Relaxed structures from a DFT study of Cl substituting for Al at the Σ7 (321)[-111] symmetric tilt grain boundary in CsCl-type RuAl

They can include metastable forms and reference structures, such as a clean host or a free molecule. Learned potentials proposed many of the starting structures, and made any amorphous part.

A periodic cell (Al89ClRu90), relaxed in r2SCAN with the first 24 atoms held:
180
Lattice="8.6113 -6.4441 0 6.889 6.4441 0 0 0 24.3946" pbc="T T T"
Ru 3.424 -1.049 1.202
Ru 8.591 -1.049 1.202
Ru 13.757 -1.049 1.202
Al 6.037 -1.088 1.291
Al 11.203 -1.088 1.291
Al 7.759 5.356 1.291
Al 5.936 -0.895 22.916
Al 11.103 -0.895 22.916
Al 7.659 5.549 22.916
Ru 3.324 -0.909 22.984
Ru 8.491 -0.909 22.984
Ru 13.658 -0.909 22.984
Al 4.276 -3.051 24.081
Al 9.443 -3.051 24.081
Al 5.999 3.393 24.081
Ru 6.864 -3.088 24.207
Ru 12.03 -3.088 24.207
Ru 8.586 3.356 24.207
Al 7.646 -5.486 24.324
Al 4.201 0.958 24.324
Al 9.368 0.958 24.324
Ru 1.652 1.001 24.379
Ru 6.818 1.001 24.379
Ru 11.985 1.001 24.379
Ru 8.755 -5.129 2.068
Ru 5.314 1.321 2.071
Ru 10.479 1.321 2.068
Al 2.762 1.314 2.18
Al 7.929 1.318 2.178
Al 13.095 1.315 2.176
Ru 5.092 -2.874 2.701
Ru 10.26 -2.875 2.701
Al 7.68 -2.845 2.749
Ru 6.814 3.57 2.705
Al 4.236 3.601 2.758
Al 9.403 3.601 2.758
Ru 1.736 -0.538 3.618
Al 4.33 -0.536 3.627
Ru 6.902 -0.534 3.613
Al 9.497 -0.534 3.623
Ru 12.068 -0.535 3.612
Al 14.664 -0.537 3.631
Ru 6.953 -4.65 4.448
Al 9.541 -4.668 4.469
Ru 3.512 1.791 4.456
Al 6.102 1.78 4.485
Ru 8.675 1.794 4.455
Al 11.266 1.783 4.475
Al 6.01 -2.376 5.143
Al 11.181 -2.377 5.149
Ru 3.446 -2.37 5.172
Ru 8.613 -2.369 5.157
Ru 5.169 4.071 5.174
Al 7.736 4.065 5.159
Al 2.613 -0.073 6.01
Ru 5.193 -0.064 6.009
Al 7.777 -0.061 5.997
Ru 10.361 -0.059 5.996
Al 12.946 -0.06 5.989
Ru 6.921 6.377 6.007
Al 7.819 -4.191 6.837
Ru 10.388 -4.206 6.815
Ru 12.111 2.25 6.836
Al 4.376 2.245 6.86
Ru 6.946 2.244 6.852
Al 9.543 2.255 6.853
Ru 6.89 -1.911 7.54
Al 9.477 -1.898 7.524
Al 4.299 -1.908 7.555
Ru 12.074 -1.903 7.551
Al 6.033 4.54 7.556
Ru 8.615 4.522 7.576
Al 0.886 0.393 8.392
Ru 3.467 0.395 8.404
Al 6.047 0.39 8.392
Ru 8.649 0.408 8.382
Al 11.224 0.398 8.371
Ru 13.807 0.406 8.369
Al 6.149 -3.708 9.232
Ru 8.705 -3.695 9.205
Al 11.325 -3.692 9.166
Ru 5.286 2.736 9.291
Al 7.871 2.718 9.266
Ru 10.443 2.709 9.292
Al 7.668 -1.447 9.844
Al 2.52 -1.483 9.908
Ru 10.292 -1.42 9.924
Al 12.851 -1.439 9.881
Ru 5.116 -1.484 9.959
Ru 6.859 4.968 9.968
Al 7.768 -5.532 10.671
Al 4.398 0.934 10.694
Al 9.512 0.902 10.738
Ru 6.998 0.905 10.793
Ru 1.813 1.002 10.75
Ru 12.123 0.973 10.784
Ru 3.451 3.116 11.983
Al 6.081 3.051 11.988
Al 11.209 3.133 12.018
Cl 9.745 -3.7 12.078
Ru 6.83 -3.354 12.065
Ru 8.683 -1.199 12.132
Al 6.092 -0.965 12.118
Ru 3.478 -0.895 12.141
Al 11.289 -0.905 12.128
Ru 8.633 3.093 12.067
Al 7.831 5.535 12.118
Ru 13.823 -0.98 12.15
Ru 6.953 0.984 13.402
Ru 12.079 1.049 13.425
Al 7.731 -5.414 13.542
Al 9.469 0.983 13.474
Ru 1.793 1.06 13.464
Al 4.364 1.052 13.501
Al 2.457 -1.384 14.347
Ru 5.057 -1.369 14.28
Ru 10.231 -1.32 14.322
Ru 6.795 5.091 14.275
Al 7.611 -1.333 14.393
Al 12.781 -1.314 14.384
Al 7.826 2.812 14.946
Ru 10.407 2.818 14.907
Ru 5.247 2.862 14.906
Al 6.102 -3.608 14.989
Ru 8.668 -3.576 15.003
Al 11.271 -3.601 15.067
Al 0.848 0.522 15.836
Ru 3.433 0.511 15.813
Al 6.008 0.521 15.826
Ru 8.605 0.526 15.836
Al 11.182 0.524 15.857
Ru 13.769 0.529 15.854
Ru 8.557 4.641 16.649
Al 4.243 -1.794 16.677
Ru 6.834 -1.788 16.679
Al 9.419 -1.78 16.715
Ru 12.015 -1.784 16.678
Al 5.974 4.661 16.682
Al 7.763 -4.062 17.392
Ru 10.332 -4.084 17.418
Al 4.324 2.37 17.364
Ru 6.889 2.369 17.373
Al 9.488 2.379 17.372
Ru 12.053 2.373 17.393
Ru 8.591 -6.376 18.218
Al 2.563 0.059 18.207
Ru 5.14 0.068 18.213
Al 7.725 0.075 18.221
Ru 10.306 0.076 18.229
Al 12.894 0.073 18.232
Ru 3.393 -2.234 19.051
Al 5.962 -2.238 19.064
Ru 8.56 -2.232 19.069
Al 11.132 -2.237 19.063
Ru 5.116 4.206 19.054
Al 7.686 4.203 19.05
Ru 6.877 -4.514 19.785
Al 9.463 -4.53 19.783
Ru 3.437 1.926 19.776
Al 6.026 1.917 19.763
Ru 8.599 1.931 19.777
Al 11.189 1.921 19.775
Ru 1.684 -0.388 20.595
Al 4.274 -0.369 20.6
Ru 6.848 -0.384 20.6
Al 9.44 -0.365 20.606
Ru 12.015 -0.385 20.603
Al 14.609 -0.369 20.598
Ru 5.059 -2.697 21.478
Al 7.627 -2.71 21.462
Ru 10.228 -2.697 21.479
Al 4.184 3.734 21.455
Ru 6.781 3.746 21.475
Al 9.351 3.736 21.454
Al 2.63 1.485 22.098
Al 7.796 1.488 22.099
Al 12.962 1.487 22.102
Ru 8.638 -4.949 22.183
Ru 5.196 1.497 22.178
Ru 10.36 1.499 22.181

A periodic cell (Al89ClRu90), relaxed in r2SCAN with the first 24 atoms held:
180
Lattice="8.6113 -6.4441 0 6.889 6.4441 0 0 0 24.3946" pbc="T T T"
Ru 3.424 -1.049 1.202
Ru 8.591 -1.049 1.202
Ru 13.757 -1.049 1.202
Al 6.037 -1.088 1.291
Al 11.203 -1.088 1.291
Al 7.759 5.356 1.291
Al 5.936 -0.895 22.916
Al 11.103 -0.895 22.916
Al 7.659 5.549 22.916
Ru 3.324 -0.909 22.984
Ru 8.491 -0.909 22.984
Ru 13.658 -0.909 22.984
Al 4.276 -3.051 24.081
Al 9.443 -3.051 24.081
Al 5.999 3.393 24.081
Ru 6.864 -3.088 24.207
Ru 12.03 -3.088 24.207
Ru 8.586 3.356 24.207
Al 7.646 -5.486 24.324
Al 4.201 0.958 24.324
Al 9.368 0.958 24.324
Ru 1.652 1.001 24.379
Ru 6.818 1.001 24.379
Ru 11.985 1.001 24.379
Ru 8.751 -5.124 2.077
Ru 5.307 1.319 2.076
Ru 10.474 1.321 2.076
Al 2.756 1.316 2.181
Al 7.923 1.313 2.183
Al 13.091 1.317 2.183
Ru 5.087 -2.874 2.711
Ru 10.253 -2.872 2.71
Ru 6.808 3.57 2.71
Al 7.677 -2.84 2.771
Al 4.231 3.602 2.765
Al 9.396 3.601 2.763
Ru 1.728 -0.535 3.62
Al 4.323 -0.537 3.633
Ru 6.895 -0.536 3.624
Al 9.49 -0.535 3.639
Ru 12.061 -0.534 3.619
Al 14.656 -0.536 3.635
Ru 6.944 -4.65 4.465
Al 9.535 -4.659 4.489
Ru 3.499 1.792 4.46
Al 6.09 1.781 4.488
Ru 8.665 1.792 4.463
Al 11.255 1.776 4.491
Ru 3.435 -2.372 5.177
Al 6.004 -2.378 5.165
Ru 8.606 -2.366 5.191
Al 11.169 -2.377 5.157
Ru 5.16 4.074 5.18
Al 7.724 4.066 5.163
Al 2.599 -0.062 6.008
Ru 5.183 -0.066 6.011
Al 7.766 -0.066 6.02
Ru 10.348 -0.072 6.026
Al 12.931 -0.065 6.005
Ru 6.908 6.385 6.012
Al 7.816 -4.181 6.861
Ru 10.379 -4.194 6.859
Al 4.363 2.247 6.857
Ru 6.93 2.241 6.852
Al 9.524 2.243 6.862
Ru 12.096 2.244 6.854
Al 4.294 -1.902 7.558
Ru 6.884 -1.92 7.579
Al 9.468 -1.904 7.609
Ru 12.043 -1.917 7.562
Al 6.027 4.546 7.555
Ru 8.613 4.532 7.564
Al 0.868 0.392 8.4
Ru 3.459 0.409 8.396
Al 6.036 0.382 8.393
Ru 8.633 0.394 8.417
Al 11.196 0.376 8.408
Ru 13.803 0.435 8.379
Al 7.856 2.733 9.239
Al 6.126 -3.721 9.275
Ru 8.706 -3.703 9.316
Al 11.295 -3.696 9.254
Ru 5.256 2.72 9.286
Ru 10.424 2.727 9.279
Al 12.948 -1.437 9.778
Al 2.507 -1.453 9.888
Al 7.676 -1.454 9.882
Ru 5.102 -1.475 9.964
Ru 6.865 4.959 9.972
Ru 10.353 -1.457 10.18
Al 7.781 -5.536 10.712
Al 4.337 0.929 10.72
Al 9.454 0.975 10.721
Ru 12.082 0.916 10.789
Ru 1.792 0.961 10.797
Ru 6.922 0.985 10.801
Al 9.363 -3.412 12.032
Al 5.996 3.141 12.032
Al 11.166 3.054 11.983
Ru 6.832 -3.37 12.051
Ru 3.445 -0.975 12.149
Ru 8.484 -0.951 12.134
Cl 11.467 -1.003 12.114
Al 6.023 -0.932 12.125
Ru 13.691 -0.944 12.134
Ru 3.341 3.08 12.07
Ru 8.578 3.122 12.056
Al 7.777 5.529 12.126
Ru 1.765 1.034 13.411
Ru 12.071 1.027 13.425
Ru 6.899 1.057 13.403
Al 7.76 -5.446 13.499
Al 4.313 1.035 13.495
Al 9.435 1.073 13.492
Ru 10.322 -1.336 14.053
Ru 5.048 -1.354 14.291
Ru 6.82 5.067 14.283
Al 2.448 -1.335 14.379
Al 7.629 -1.33 14.372
Al 12.899 -1.3 14.472
Al 6.101 -3.614 14.945
Ru 8.681 -3.581 14.879
Ru 5.229 2.849 14.913
Ru 10.403 2.852 14.922
Al 11.264 -3.596 14.966
Al 7.825 2.828 14.98
Al 0.838 0.523 15.826
Ru 3.43 0.533 15.829
Al 6.006 0.521 15.831
Ru 8.605 0.518 15.806
Al 11.167 0.507 15.811
Ru 13.777 0.562 15.847
Ru 6.838 -1.792 16.647
Al 9.423 -1.783 16.618
Al 4.246 -1.78 16.686
Ru 11.995 -1.79 16.662
Al 5.978 4.67 16.686
Ru 8.565 4.654 16.671
Ru 10.331 -4.067 17.368
Al 7.773 -4.047 17.366
Al 4.319 2.38 17.368
Ru 6.884 2.371 17.378
Al 9.483 2.373 17.364
Ru 12.05 2.37 17.374
Ru 8.586 -6.365 18.215
Al 2.556 0.076 18.215
Ru 5.139 0.072 18.214
Al 7.724 0.072 18.202
Ru 10.303 0.065 18.196
Al 12.888 0.071 18.218
Al 5.963 -2.237 19.044
Ru 8.562 -2.225 19.033
Ru 5.114 4.212 19.048
Ru 3.391 -2.233 19.053
Al 11.128 -2.236 19.052
Al 7.681 4.208 19.052
Ru 6.876 -4.511 19.769
Al 9.466 -4.518 19.761
Ru 3.431 1.932 19.773
Al 6.021 1.921 19.763
Ru 8.599 1.931 19.771
Al 11.186 1.915 19.758
Ru 1.68 -0.382 20.596
Al 4.272 -0.365 20.597
Ru 6.847 -0.384 20.591
Al 9.439 -0.365 20.59
Ru 12.013 -0.382 20.596
Al 14.605 -0.366 20.596
Al 7.63 -2.704 21.442
Al 4.184 3.738 21.449
Ru 5.058 -2.696 21.469
Ru 10.225 -2.693 21.47
Ru 6.78 3.749 21.471
Al 9.348 3.736 21.452
Al 2.627 1.49 22.097
Al 7.794 1.486 22.095
Al 12.962 1.49 22.096
Ru 8.636 -4.944 22.175
Ru 5.192 1.499 22.177
Ru 10.359 1.499 22.176

A periodic cell (Al89ClRu90), relaxed in r2SCAN with the first 24 atoms held:
180
Lattice="8.6113 -6.4441 0 6.889 6.4441 0 0 0 24.3946" pbc="T T T"
Ru 3.424 -1.049 1.202
Ru 8.591 -1.049 1.202
Ru 13.757 -1.049 1.202
Al 6.037 -1.088 1.291
Al 11.203 -1.088 1.291
Al 7.759 5.356 1.291
Al 5.936 -0.895 22.916
Al 11.103 -0.895 22.916
Al 7.659 5.549 22.916
Ru 3.324 -0.909 22.984
Ru 8.491 -0.909 22.984
Ru 13.658 -0.909 22.984
Al 4.276 -3.051 24.081
Al 9.443 -3.051 24.081
Al 5.999 3.393 24.081
Ru 6.864 -3.088 24.207
Ru 12.03 -3.088 24.207
Ru 8.586 3.356 24.207
Al 7.646 -5.486 24.324
Al 4.201 0.958 24.324
Al 9.368 0.958 24.324
Ru 1.652 1.001 24.379
Ru 6.818 1.001 24.379
Ru 11.985 1.001 24.379
Ru 8.748 -5.136 2.077
Ru 5.303 1.308 2.076
Ru 10.47 1.307 2.077
Al 2.753 1.304 2.183
Al 7.92 1.302 2.184
Al 13.086 1.301 2.185
Ru 5.089 -2.885 2.702
Ru 10.256 -2.884 2.707
Ru 6.811 3.559 2.703
Al 7.677 -2.853 2.76
Al 4.232 3.591 2.759
Al 9.398 3.591 2.756
Ru 1.725 -0.55 3.62
Al 4.321 -0.552 3.632
Ru 6.893 -0.551 3.622
Al 9.487 -0.554 3.634
Ru 12.059 -0.553 3.624
Al 14.653 -0.553 3.631
Ru 6.943 -4.669 4.461
Al 9.533 -4.679 4.485
Ru 3.498 1.776 4.459
Al 6.088 1.764 4.482
Ru 8.667 1.775 4.459
Al 11.256 1.763 4.486
Ru 3.435 -2.39 5.173
Al 6.001 -2.396 5.16
Ru 8.601 -2.39 5.181
Al 11.169 -2.397 5.17
Al 7.722 4.046 5.156
Ru 5.155 4.055 5.179
Al 2.595 -0.086 6.006
Ru 5.18 -0.085 6.01
Al 7.762 -0.088 6.01
Ru 10.345 -0.087 6.012
Al 12.925 -0.088 6.01
Ru 6.899 6.356 6.01
Ru 6.925 2.22 6.846
Al 7.799 -4.221 6.859
Ru 10.369 -4.223 6.851
Al 4.351 2.228 6.852
Al 9.523 2.225 6.856
Ru 12.094 2.224 6.851
Al 4.29 -1.927 7.56
Ru 6.881 -1.942 7.573
Al 9.458 -1.931 7.571
Ru 12.05 -1.935 7.589
Al 6.015 4.516 7.568
Ru 8.6 4.502 7.565
Al 0.859 0.354 8.384
Ru 3.455 0.374 8.389
Al 6.036 0.359 8.395
Ru 8.624 0.379 8.395
Al 11.194 0.361 8.391
Ru 13.781 0.372 8.393
Al 7.842 2.712 9.245
Ru 8.69 -3.764 9.284
Al 6.124 -3.742 9.256
Al 11.29 -3.735 9.251
Ru 5.243 2.688 9.261
Ru 10.416 2.699 9.278
Al 2.494 -1.489 9.885
Al 7.678 -1.492 9.899
Al 12.863 -1.495 9.949
Ru 5.111 -1.5 9.969
Ru 10.28 -1.496 9.978
Ru 6.826 4.954 9.98
Al 7.773 -5.581 10.717
Al 4.364 0.894 10.698
Al 9.523 0.906 10.713
Ru 1.787 0.906 10.763
Ru 6.976 0.92 10.786
Ru 12.116 0.907 10.771
Al 6.031 3.088 11.809
Al 9.482 -3.383 11.884
Ru 3.438 3.048 11.939
Al 11.203 3.068 11.919
Ru 6.905 -3.329 11.964
Ru 8.593 3.129 12.034
Ru 3.447 -0.981 12.142
Al 6.07 -0.934 12.123
Al 7.754 5.51 12.124
Ru 8.641 -0.971 12.182
Al 11.226 -0.959 12.158
Ru 13.716 -0.981 12.273
Al 7.797 -5.294 13.437
Ru 1.753 1.034 13.385
Ru 6.894 1.073 13.407
Ru 12.064 1.121 13.368
Al 4.303 1.051 13.478
Al 9.46 1.114 13.476
Ru 5.043 -1.329 14.279
Ru 10.068 -1.318 14.272
Ru 6.867 5.152 14.327
Al 2.491 -1.28 14.394
Al 7.539 -1.299 14.383
Cl 13.215 -1.388 14.53
Ru 8.66 -3.559 14.95
Al 11.202 -3.631 14.921
Ru 5.206 2.89 14.885
Ru 10.403 2.894 14.912
Al 6.088 -3.593 14.979
Al 7.821 2.866 14.975
Al 6.008 0.529 15.839
Ru 13.738 0.508 15.756
Al 0.865 0.567 15.847
Ru 3.461 0.574 15.831
Ru 8.589 0.556 15.816
Al 11.123 0.593 15.803
Ru 12.023 -1.75 16.481
Al 4.264 -1.758 16.694
Ru 6.836 -1.776 16.674
Al 9.407 -1.756 16.706
Ru 8.601 4.676 16.673
Al 6.08 4.662 16.799
Al 7.77 -4.048 17.373
Ru 10.344 -4.032 17.375
Al 4.321 2.421 17.371
Ru 6.894 2.371 17.384
Al 9.496 2.396 17.371
Ru 12.069 2.378 17.374
Ru 8.59 -6.331 18.218
Al 2.563 0.099 18.216
Ru 5.146 0.096 18.221
Al 7.737 0.082 18.22
Ru 10.325 0.079 18.193
Al 12.896 0.076 18.193
Al 11.144 -2.213 19.018
Ru 3.403 -2.217 19.057
Al 5.964 -2.224 19.058
Ru 8.563 -2.219 19.059
Ru 5.11 4.228 19.052
Al 7.698 4.226 19.06
Ru 6.875 -4.503 19.773
Al 9.473 -4.505 19.768
Ru 3.437 1.95 19.772
Al 6.026 1.933 19.773
Ru 8.602 1.941 19.773
Al 11.188 1.927 19.76
Ru 1.684 -0.369 20.599
Al 4.275 -0.353 20.602
Ru 6.85 -0.374 20.6
Al 9.446 -0.351 20.589
Ru 12.017 -0.375 20.589
Al 14.61 -0.352 20.598
Al 9.348 3.744 21.449
Ru 5.057 -2.692 21.475
Al 7.624 -2.705 21.454
Ru 10.224 -2.683 21.465
Al 4.181 3.744 21.455
Ru 6.78 3.758 21.47
Al 2.63 1.499 22.097
Al 7.797 1.497 22.098
Al 12.964 1.49 22.096
Ru 8.64 -4.937 22.181
Ru 5.193 1.505 22.182
Ru 10.362 1.504 22.177

A periodic cell (Al89ClRu90), relaxed in r2SCAN with the first 24 atoms held:
180
Lattice="8.6113 -6.4441 0 6.889 6.4441 0 0 0 24.3946" pbc="T T T"
Ru 3.424 -1.049 1.202
Ru 8.591 -1.049 1.202
Ru 13.757 -1.049 1.202
Al 6.037 -1.088 1.291
Al 11.203 -1.088 1.291
Al 7.759 5.356 1.291
Al 5.936 -0.895 22.916
Al 11.103 -0.895 22.916
Al 7.659 5.549 22.916
Ru 3.324 -0.909 22.984
Ru 8.491 -0.909 22.984
Ru 13.658 -0.909 22.984
Al 4.276 -3.051 24.081
Al 9.443 -3.051 24.081
Al 5.999 3.393 24.081
Ru 6.864 -3.088 24.207
Ru 12.03 -3.088 24.207
Ru 8.586 3.356 24.207
Al 7.646 -5.486 24.324
Al 4.201 0.958 24.324
Al 9.368 0.958 24.324
Ru 1.652 1.001 24.379
Ru 6.818 1.001 24.379
Ru 11.985 1.001 24.379
Ru 8.762 -5.105 2.068
Ru 5.315 1.338 2.067
Ru 10.482 1.336 2.072
Al 2.766 1.336 2.18
Al 7.933 1.335 2.179
Al 13.099 1.328 2.18
Ru 5.087 -2.861 2.71
Ru 10.256 -2.853 2.719
Ru 6.811 3.59 2.72
Al 7.676 -2.83 2.763
Al 4.232 3.618 2.763
Al 9.4 3.619 2.771
Ru 1.737 -0.509 3.616
Al 4.332 -0.51 3.629
Ru 6.903 -0.514 3.614
Al 9.502 -0.507 3.639
Ru 12.07 -0.514 3.624
Al 14.666 -0.508 3.633
Ru 6.949 -4.627 4.461
Al 9.55 -4.63 4.484
Ru 3.512 1.824 4.463
Al 6.103 1.805 4.481
Ru 8.675 1.816 4.462
Al 11.264 1.802 4.492
Al 6.014 -2.35 5.159
Ru 3.456 -2.34 5.174
Ru 8.615 -2.343 5.169
Al 11.192 -2.339 5.189
Ru 5.164 4.103 5.177
Al 7.748 4.099 5.158
Ru 0.035 -0.008 6.009
Al 2.617 -0.021 6.01
Ru 5.2 -0.025 6.007
Al 7.79 -0.038 6.003
Ru 10.38 -0.04 6.029
Al 12.95 -0.043 6.029
Ru 6.951 2.259 6.85
Al 7.825 -4.159 6.854
Ru 10.4 -4.142 6.854
Al 4.376 2.305 6.862
Al 9.55 2.283 6.858
Ru 12.126 2.267 6.858
Al 6.139 4.556 7.436
Al 4.324 -1.863 7.543
Al 9.468 -1.854 7.523
Ru 6.899 -1.878 7.56
Ru 8.66 4.572 7.562
Ru 12.083 -1.852 7.733
Al 6.048 0.413 8.394
Al 0.909 0.454 8.385
Ru 3.503 0.466 8.402
Ru 8.629 0.453 8.414
Al 11.164 0.473 8.423
Ru 13.787 0.413 8.472
Al 6.145 -3.666 9.235
Al 7.876 2.791 9.243
Al 11.26 -3.713 9.286
Ru 8.714 -3.648 9.261
Ru 5.253 2.801 9.324
Ru 10.451 2.791 9.294
Cl 13.262 -1.48 9.698
Al 2.546 -1.385 9.874
Al 7.593 -1.389 9.884
Ru 6.909 5.054 9.931
Ru 5.094 -1.435 9.972
Ru 10.118 -1.432 9.969
Al 4.341 0.982 10.745
Al 9.496 1.04 10.74
Al 7.835 -5.344 10.781
Ru 1.791 0.994 10.83
Ru 6.923 1.047 10.804
Ru 12.102 1.091 10.84
Ru 13.702 -0.948 11.962
Ru 3.44 -0.944 12.139
Al 6.064 -0.903 12.117
Ru 8.631 -0.929 12.095
Al 11.21 -0.926 12.079
Ru 8.577 3.144 12.106
Al 7.748 5.535 12.125
Al 9.465 -3.351 12.196
Ru 6.887 -3.305 12.19
Ru 3.414 3.069 12.239
Al 11.187 3.106 12.167
Al 6.02 3.127 12.364
Ru 6.941 0.992 13.433
Ru 12.076 0.991 13.437
Al 7.732 -5.504 13.499
Ru 1.741 0.988 13.453
Al 4.327 0.989 13.528
Al 9.486 1.005 13.508
Ru 5.06 -1.405 14.268
Al 7.625 -1.4 14.339
Ru 10.232 -1.403 14.258
Al 12.817 -1.401 14.274
Ru 6.776 5.04 14.257
Al 2.435 -1.387 14.361
Ru 8.66 -3.663 14.915
Ru 10.387 2.808 14.926
Al 6.092 -3.653 14.962
Al 11.256 -3.642 14.968
Ru 5.209 2.79 14.954
Al 7.806 2.799 14.982
Al 0.815 0.463 15.841
Ru 3.413 0.483 15.834
Al 5.995 0.471 15.83
Ru 8.586 0.484 15.828
Al 11.155 0.474 15.83
Ru 13.739 0.479 15.825
Ru 12.004 -1.82 16.628
Al 4.241 -1.814 16.674
Ru 6.833 -1.829 16.65
Al 9.41 -1.823 16.659
Al 5.967 4.627 16.665
Ru 8.552 4.614 16.662
Al 7.75 -4.104 17.363
Ru 10.317 -4.108 17.374
Al 4.3 2.348 17.377
Ru 6.872 2.336 17.384
Al 9.474 2.343 17.369
Ru 12.042 2.34 17.375
Ru 8.571 -6.403 18.215
Al 2.547 0.042 18.216
Ru 5.131 0.043 18.214
Al 7.715 0.039 18.212
Ru 10.297 0.041 18.21
Al 12.878 0.04 18.21
Al 5.958 -2.262 19.047
Ru 8.555 -2.259 19.041
Al 11.127 -2.262 19.034
Ru 5.108 4.188 19.046
Ru 3.388 -2.258 19.052
Al 7.678 4.182 19.053
Ru 6.873 -4.535 19.771
Al 9.462 -4.545 19.763
Ru 3.427 1.91 19.775
Al 6.016 1.899 19.768
Ru 8.597 1.909 19.774
Al 11.185 1.897 19.762
Ru 1.676 -0.402 20.594
Al 4.268 -0.385 20.598
Ru 6.843 -0.402 20.593
Al 9.434 -0.388 20.595
Ru 12.009 -0.404 20.59
Al 14.6 -0.386 20.598
Ru 5.06 -2.708 21.474
Al 7.629 -2.718 21.451
Ru 10.226 -2.706 21.47
Al 4.183 3.726 21.452
Ru 6.781 3.737 21.475
Al 9.35 3.726 21.455
Al 2.623 1.477 22.095
Al 7.79 1.475 22.095
Al 12.957 1.474 22.093
Ru 8.634 -4.955 22.175
Ru 5.188 1.489 22.176
Ru 10.357 1.487 22.174
